Relaxed point defects in Rb2HfW3O12 (R-3m)

Each is one defect in a periodic cell, named by the atoms that it adds and removes. Nearby atoms may have rearranged, and its site needn't be the most stable one. Unless it was free, the lattice is the bulk crystal's, which may come from another functional.

N in place of one O atom (Hf4NO47Rb8W12, charge +3), loosely relaxed in r2SCAN:
72
Lattice="-7.3065 -4.2184 6.0677 0 8.4368 6.0677 -7.3065 4.2184 -6.0677" pbc="T T T"
W -7.281 2.416 -2.895
O -7.333 6.063 -2.943
O -5.987 3.641 -2.637
O -8.644 3.659 -2.596
O -9.47 5.956 -1.364
O -5.203 5.788 -1.331
O -7.256 1.714 -1.164
Rb -3.72 1.962 -0.845
Rb -10.908 2.041 -0.545
Rb -7.136 8.414 -0.473
Hf -3.733 6.311 -0.073
Hf -7.244 0.028 0.024
Hf -7.274 12.581 -0.006
Hf -10.843 6.201 0.127
Rb -7.426 4.271 0.54
O -4.33 4.419 0.746
O -13.161 0.831 1.12
O -1.451 0.815 1.158
O -10.617 4.607 1.165
O -4.947 7.326 1.235
O -8.672 0.818 1.281
O -9.494 7.235 1.265
O -7.318 11.024 1.309
O -5.836 0.818 1.354
O -2.484 6.177 1.673
O -2.479 3.04 2.365
O -12.14 2.982 2.523
W -4.007 4.19 2.494
O -7.285 7.013 2.637
O -11.013 0.536 2.66
O -3.648 0.583 2.734
O -9.413 2.832 2.794
O -8.738 9.392 2.825
O -5.914 9.364 2.774
W -1.982 1.223 2.899
W -12.9 1.388 2.913
O -5.124 2.891 2.974
W -12.88 7.068 2.991
W -5.621 7.582 2.984
W -9.271 0.754 3.053
W -10.553 4.187 3.074
W -1.928 7.294 3.114
W -9.244 7.671 3.075
W -5.661 0.851 3.217
O -5.002 5.566 3.22
O -8.768 -0.975 3.303
O -12.19 5.439 3.309
O -5.936 -0.962 3.427
O -9.468 5.59 3.369
O -10.997 7.897 3.42
O -3.588 7.892 3.43
O -7.335 1.35 3.589
N -2.736 5.162 3.915
O -7.457 -2.711 4.752
O -1.383 7.335 4.848
O -13.213 7.505 4.78
O -9.601 1.186 4.867
O -4.95 1.171 4.918
O -10.795 3.772 4.882
O -8.659 7.624 4.866
O -5.791 7.621 4.857
O -2.776 4.681 5.034
Rb -7.17 4.467 5.166
Rb -7.394 -0.033 6.634
Rb -10.984 6.441 6.653
Rb -3.675 6.548 7.13
O -5.01 2.921 7.246
O -7.279 6.767 7.287
O -8.646 4.729 8.543
O -7.322 2.422 8.719
O -5.982 4.854 8.697
W -7.26 6.068 9.004

N in place of one O atom (Hf4NO47Rb8W12, atomic moments summing to 0.7 μB), loosely relaxed in r2SCAN:
72
Lattice="-7.3065 -4.2184 6.0677 0 8.4368 6.0677 -7.3065 4.2184 -6.0677" pbc="T T T"
W -9.004 5.093 -2.987
O -8.668 3.338 -2.688
O -5.899 3.41 -2.729
O -7.342 5.735 -2.696
O -7.269 1.689 -1.219
O -9.581 5.47 -1.237
O -5.171 5.561 -1.231
Rb -3.658 1.806 -0.685
Rb -7.267 8.106 -0.687
Rb -10.873 2.191 -0.62
Hf -7.327 0.047 0.018
Hf -0.012 0.004 0
Hf -3.721 6.369 -0.015
Rb -7.084 4.047 0.737
O -1.527 0.706 1.207
O -13.244 0.897 1.209
O -8.769 0.907 1.222
O -11.035 4.727 1.218
O -3.674 4.691 1.202
O -9.501 7.154 1.239
O -7.258 11.006 1.219
O -5.926 0.873 1.267
O -5.14 7.142 1.257
O -2.324 2.76 2.593
O -10.973 0.618 2.657
O -12.453 2.948 2.707
O -5.031 2.865 2.696
O -9.683 3.007 2.695
O -8.583 9.151 2.658
O -5.87 9.192 2.712
O -3.695 0.424 2.752
O -7.284 6.768 2.775
W -3.595 4.003 2.945
W -12.711 0.906 3.017
W -9.058 1.34 3.029
W -11.271 4.288 3.035
W -7.249 10.329 2.971
W -7.596 -2.024 3.057
W -5.405 0.92 3.081
W -9.018 7.186 3.067
W -5.286 7.244 3.137
N -2.182 5.465 3.196
O -12.38 5.676 3.346
O -8.759 -0.678 3.378
O -7.328 1.688 3.39
O -9.675 5.538 3.419
O -4.971 5.489 3.42
O -3.611 7.849 3.416
O -10.9 8.021 3.36
O -6.074 -0.729 3.48
O -9.595 1.342 4.834
O -3.505 3.81 4.816
O -1.422 7.511 4.818
O -13.164 7.7 4.835
O -7.452 -2.558 4.861
O -5.136 1.393 4.878
O -11.082 3.816 4.858
O -5.891 7.631 4.872
O -8.77 7.656 4.868
Rb -7.172 4.25 5.421
Hf -3.639 2.162 6.08
Rb -7.403 -0.022 6.665
Rb -11.039 6.335 6.671
Rb -3.413 6.172 6.872
O -9.551 2.943 7.264
O -5.02 3.113 7.267
O -7.355 6.838 7.313
O -7.215 2.822 8.652
O -8.779 5.074 8.752
O -5.946 5.185 8.805
W -8.974 3.046 9.047
W -5.35 3.499 9.085

N in place of one O atom (Hf4NO47Rb8W12, charge +2, atomic moments summing to 0.7 μB), loosely relaxed in r2SCAN:
72
Lattice="-7.3065 -4.2184 6.0677 0 8.4368 6.0677 -7.3065 4.2184 -6.0677" pbc="T T T"
W -5.441 5.078 -2.902
W -9.014 5.166 -2.843
O -8.721 3.398 -2.571
O -5.974 3.381 -2.599
O -7.327 5.717 -2.459
O -7.402 1.585 -1.193
O -9.739 5.55 -1.162
O -5.097 5.533 -1.103
Rb -10.889 2 -0.836
Rb -7.348 8.32 -0.653
Rb -3.487 1.985 -0.645
Hf -0.082 0.082 0.089
Hf -3.736 6.31 0.208
Rb -7.19 4.007 0.638
O -8.921 0.675 1.042
O -11.373 4.689 0.993
O -3.401 4.611 1.133
O -5.092 7.437 1.108
O -5.96 0.801 1.178
O -9.708 7.224 1.178
O -7.416 11.079 1.305
O -13.28 0.917 1.373
O -1.482 0.904 1.365
O -9.752 2.885 2.105
O -4.896 2.942 2.501
O -7.31 6.859 2.528
W -11.012 4.064 2.622
O -3.686 0.557 2.724
O -8.711 9.146 2.688
O -5.987 9.238 2.718
O -10.985 0.538 2.795
W -9.017 1.016 2.824
O -12.377 2.913 2.841
W -5.351 1.224 2.904
O -2.184 2.94 2.876
W -9.047 7.157 2.941
W -3.406 4.243 3.014
W -5.335 7.346 3.024
W -7.388 10.349 3.025
W -7.066 -2.073 3.126
O -7.402 1.765 3.1
O -9.63 5.403 3.136
O -4.974 5.579 3.075
W -12.612 7.251 3.241
O -5.948 -0.679 3.426
O -2.286 5.607 3.418
O -3.677 7.944 3.391
O -8.654 -0.604 3.492
O -12.219 5.48 3.522
O -10.928 7.842 3.483
N -9.684 2.042 4.56
O -10.307 3.238 4.571
O -5.349 1.544 4.751
O -3.871 3.914 4.808
O -8.715 7.408 4.765
O -5.93 7.487 4.788
O -7.386 -2.479 4.932
O -1.534 7.711 4.936
O -13.227 7.646 4.959
Rb -7.228 4.27 5.404
Hf -3.886 2.296 5.999
Hf -7.328 8.316 6.012
Rb -7.225 -0.097 6.82
Rb -3.51 6.311 6.827
Rb -10.889 6.336 6.96
O -9.559 3.005 7.36
O -5.197 2.975 7.426
O -7.341 6.79 7.376
O -8.634 5.084 8.834
O -7.3 2.681 8.904
O -5.858 5.063 8.937
W -8.969 3.328 9.127

One O vacancy (Hf4O47Rb8W12, charge +2), loosely relaxed in HSE06:
71
Lattice="-7.3065 -4.2184 6.0677 0 8.4368 6.0677 -7.3065 4.2184 -6.0677" pbc="T T T"
W -7.341 2.309 -2.858
W -5.649 5.475 -2.931
O -7.373 5.885 -2.771
O -8.756 3.414 -2.671
O -6.045 3.51 -2.449
O -9.554 5.459 -1.326
O -7.39 1.51 -1.175
O -5.198 5.625 -1.109
Rb -11.076 2.23 -0.792
Rb -7.413 8.619 -0.665
Rb -3.895 2.209 -0.596
Hf -10.93 6.292 -0.039
Hf -3.754 6.423 0.113
Rb -7.448 4.475 0.655
O -9.056 0.425 0.956
O -10.961 4.587 1.145
O -3.565 4.669 1.113
O -1.389 0.666 1.23
O -9.45 7.071 1.162
O -4.972 7.45 1.178
O -6.114 0.807 1.287
O -7.205 10.925 1.349
O -13.027 0.628 1.372
O -9.527 2.758 2.279
O -2.382 2.853 2.542
O -3.8 0.592 2.584
W -9.197 1.031 2.609
O -5.136 2.939 2.645
O -7.19 6.944 2.582
O -12.303 2.878 2.684
O -8.652 9.204 2.717
W -2.085 1.102 2.889
O -5.866 9.303 2.883
W -5.674 1.273 3.039
W -10.853 4.318 2.983
W -3.621 4.396 3.015
W -9.167 7.499 2.968
W -5.556 7.547 3.01
O -10.832 0.599 3.145
W -7.259 -1.941 3.183
O -9.469 5.445 3.222
O -4.955 5.594 3.22
O -8.625 -0.75 3.444
O -5.942 -0.742 3.449
O -12.157 5.457 3.441
O -2.249 5.501 3.357
O -10.885 7.835 3.372
O -3.576 7.867 3.404
O -7.516 1.544 3.469
O -10.549 3.391 4.62
O -3.654 3.699 4.738
O -8.585 7.327 4.738
O -5.139 1.32 4.806
O -1.27 7.466 4.844
O -7.198 -2.659 4.896
O -13.064 7.497 4.876
O -5.759 7.495 4.876
Rb -7.498 4.337 5.38
Hf -7.26 8.201 5.996
Hf -14.487 8.306 6.122
Rb -3.628 6.341 6.736
Rb -11.118 6.429 6.863
Rb -7.196 0.077 6.997
O -9.448 2.865 7.302
O -4.975 2.86 7.343
O -7.263 6.694 7.375
O -7.233 2.598 8.754
O -8.62 4.998 8.844
O -5.889 4.975 8.825
W -5.564 3.227 9.075
W -9.139 3.3 9.122

One O vacancy (Hf4O47Rb8W12, charge +1, atomic moments summing to 1 μB), loosely relaxed in HSE06:
71
Lattice="-7.3065 -4.2184 6.0677 0 8.4368 6.0677 -7.3065 4.2184 -6.0677" pbc="T T T"
W -5.637 5.502 -2.909
W -7.341 2.329 -2.841
O -7.372 5.883 -2.789
O -8.765 3.42 -2.677
O -6.057 3.529 -2.406
O -9.552 5.484 -1.344
O -7.417 1.516 -1.167
O -5.299 5.709 -1.056
Rb -11.074 2.231 -0.753
Rb -7.415 8.607 -0.698
Rb -3.915 2.225 -0.595
Hf -3.779 6.448 0.105
Rb -7.478 4.461 0.677
O -9.074 0.412 0.973
O -10.958 4.609 1.107
O -3.593 4.682 1.084
O -9.449 7.095 1.135
O -1.377 0.668 1.213
O -4.936 7.517 1.197
O -6.116 0.801 1.265
O -13.004 0.63 1.396
O -7.177 10.934 1.366
O -9.627 2.765 2.307
O -2.364 2.873 2.517
O -3.78 0.603 2.559
O -5.104 2.934 2.626
O -7.17 6.984 2.556
W -9.218 0.98 2.651
O -12.329 2.908 2.695
O -8.647 9.217 2.714
W -2.083 1.122 2.868
W -10.785 4.284 2.943
W -9.157 7.507 2.944
O -5.844 9.333 2.924
W -5.71 1.25 3.033
W -3.673 4.376 2.987
W -5.538 7.574 3.028
W -7.236 -1.974 3.167
O -9.427 5.451 3.171
O -4.978 5.609 3.197
O -10.855 0.629 3.327
O -2.276 5.483 3.338
O -8.614 -0.797 3.407
O -5.851 -0.808 3.381
O -7.527 1.557 3.435
O -12.115 5.46 3.398
O -10.87 7.836 3.357
O -3.566 7.871 3.435
O -10.556 3.451 4.655
O -3.683 3.713 4.725
O -8.584 7.316 4.721
O -5.158 1.319 4.798
O -7.175 -2.66 4.902
O -1.25 7.435 4.859
O -13.048 7.481 4.886
O -5.775 7.501 4.885
Rb -7.483 4.342 5.374
Hf -3.634 2.082 6.005
Hf -7.294 8.2 6.01
Hf -14.464 8.305 6.125
Rb -11.096 6.355 6.787
Rb -3.684 6.381 6.819
Rb -7.192 0.057 7.046
O -9.449 2.856 7.307
O -4.983 2.865 7.319
O -7.255 6.662 7.349
O -7.222 2.538 8.77
O -8.572 4.938 8.848
O -5.882 4.92 8.827
W -5.55 3.167 9.075
W -9.134 3.251 9.134
